Relaxed crystal structures

Cd2ZnSe3 (Imm2), relaxed in HSE06+D3:
{"group": "Imm2", "cell": {"a": 4.159, "b": 12.542, "c": 5.914}, "sites": [["Cd", "4d", 0, 0.3365, 0], ["Zn", "2a", 0, 0, 0.002], ["Se", "2b", 0, 0.5, 0.7251], ["Se", "4d", 0, 0.1591, 0.7667]]}

Cd2ZnSe3 (Cmc21), relaxed in HSE06+D3:
{"group": "Cmc2_1", "cell": {"a": 12.514, "b": 7.23, "c": 6.822}, "sites": [["Cd", "8b", 0.1635, 0.1698, 0], ["Zn", "4a", 0, 0.3389, 0.5003], ["Se", "8b", 0.1579, 0.1755, 0.6157], ["Se", "4a", 0, 0.3518, 0.1424]]}

CdSe (P63mc), relaxed in HSE06+D3:
{"group": "P6_3mc", "cell": {"a": 4.279, "c": 6.994}, "sites": [["Cd", "2b", "1/3", "2/3", 0], ["Se", "2b", "1/3", "2/3", 0.3753]]}

MgCd2ZnTe4 (I-4), relaxed in HSE06+D3:
{"group": "I-4", "cell": {"a": 6.314, "c": 12.643}, "sites": [["Mg", "2a", 0, 0, 0], ["Cd", "2b", 0, 0, 0.5], ["Cd", "2c", 0, 0.5, 0.25], ["Zn", "2d", 0, 0.5, 0.75], ["Te", "8g", 0.2348, 0.2581, 0.8716]]}

Cd3Zn2TeSe4 (Imm2), relaxed in HSE06+D3:
{"group": "Imm2", "cell": {"a": 4.188, "b": 21.309, "c": 5.895}, "sites": [["Cd", "2a", 0, 0, 0], ["Cd", "4d", 0, 0.3868, 0.0329], ["Zn", "4d", 0, 0.2038, 0.0316], ["Te", "2b", 0, 0.5, 0.8027], ["Se", "4d", 0, 0.1096, 0.7983], ["Se", "4d", 0, 0.2908, 0.7563]]}

Cd3Zn2TeSe4 (P1), relaxed in HSE06+D3:
{"group": "P1", "cell": {"a": 7.335, "b": 7.237, "c": 5.959, "alpha": 65.83, "beta": 65.84, "gamma": 80.12}, "sites": [["Te", "1a", 0, 0, 0], ["Se", "1a", 0.5661, 0.7846, 0.8085], ["Se", "1a", 0.2103, 0.611, 0.5729], ["Se", "1a", 0.7686, 0.4095, 0.4096], ["Se", "1a", 0.3903, 0.2046, 0.155], ["Zn", "1a", 0.3049, 0.8954, 0.1458], ["Zn", "1a", 0.482, 0.5038, 0.7387], ["Cd", "1a", 0.8845, 0.6908, 0.9281], ["Cd", "1a", 0.0957, 0.316, 0.5103], ["Cd", "1a", 0.6636, 0.1037, 0.3637]]}

Cd4ZnSe5 (R3m), relaxed in HSE06+D3:
{"group": "R3m", "cell": {"a": 4.211, "c": 51.941}, "sites": [["Cd", "3a", 0, 0, 0], ["Cd", "3a", 0, 0, 0.1967], ["Cd", "3a", 0, 0, 0.4018], ["Cd", "3a", 0, 0, 0.5983], ["Zn", "3a", 0, 0, 0.7986], ["Se", "3a", 0, 0, 0.0503], ["Se", "3a", 0, 0, 0.2469], ["Se", "3a", 0, 0, 0.4522], ["Se", "3a", 0, 0, 0.6486], ["Se", "3a", 0, 0, 0.8455]]}

Cd4ZnSe5 (Cmc21), relaxed in HSE06+D3:
{"group": "Cmc2_1", "cell": {"a": 21.141, "b": 7.293, "c": 6.879}, "sites": [["Cd", "8b", 0.0954, 0.1693, 0], ["Cd", "8b", 0.3033, 0.1659, -0.0002], ["Zn", "4a", 0, 0.339, 0.5026], ["Se", "8b", 0.0929, 0.1728, 0.6184], ["Se", "8b", 0.3004, 0.1739, 0.6196], ["Se", "4a", 0, 0.3542, 0.146]]}
